Relaxed structures from a DFT study of a free-standing (010) film of 6 cation layers cut from monoclinic (P21/c) Hf0.5Zr0.5O2; Hf and Zr in alternate planes, with 1 × (O added as a peroxide) on each face per 27 Å² cell

They can include metastable forms, forms that only their symmetry keeps from distorting, and reference structures, such as a clean host or a free molecule. Many lattices were held, and may come from another functional. Learned potentials proposed many of the starting structures, and made any amorphous part.

A film (6 Hf, 26 O and 6 Zr atoms), relaxed in r2SCAN+rVV10:
38
Lattice="5.1073 0 0 0.8419 5.2008 0 0 0 28.9" pbc="T T F"
O 3.114 0.477 7.001
O 2.805 4.73 7.006
O 5.488 2.602 7.052
Zr 1.452 1.338 8.097
Hf 4.44 3.905 8.142
O 5.09 0.003 8.952
O 2.939 2.617 8.988
O 5.496 2.698 9.637
O 3.424 5.173 9.627
Zr 4.006 1.263 10.505
Hf 1.862 3.964 10.494
O 0.612 0.608 11.41
O 3.169 2.789 11.663
O 3.149 0.262 12.153
O 0.8 3.381 12.162
Zr 1.679 1.604 12.934
Hf 4.309 3.831 13.37
O 5.039 1.873 13.994
O 2.699 2.829 14.377
O 2.275 0.204 14.526
O 5.479 4.455 14.877
Zr 3.887 1.23 15.523
Hf 2.103 4.193 15.956
O 0.415 0.783 16.692
O 3.515 2.828 16.788
O 2.751 0.14 17.228
O 0.986 3.242 17.452
Zr 1.447 1.387 18.366
Hf 4.411 3.87 18.413
O 5.076 0.09 19.244
O 2.975 2.622 19.286
O 2.523 0.011 19.904
O 5.489 2.647 19.93
Hf 1.872 3.945 20.735
Zr 4.018 1.31 20.806
O 5.085 0.007 21.837
O 2.335 2.175 21.881
O 3.484 3.123 21.899
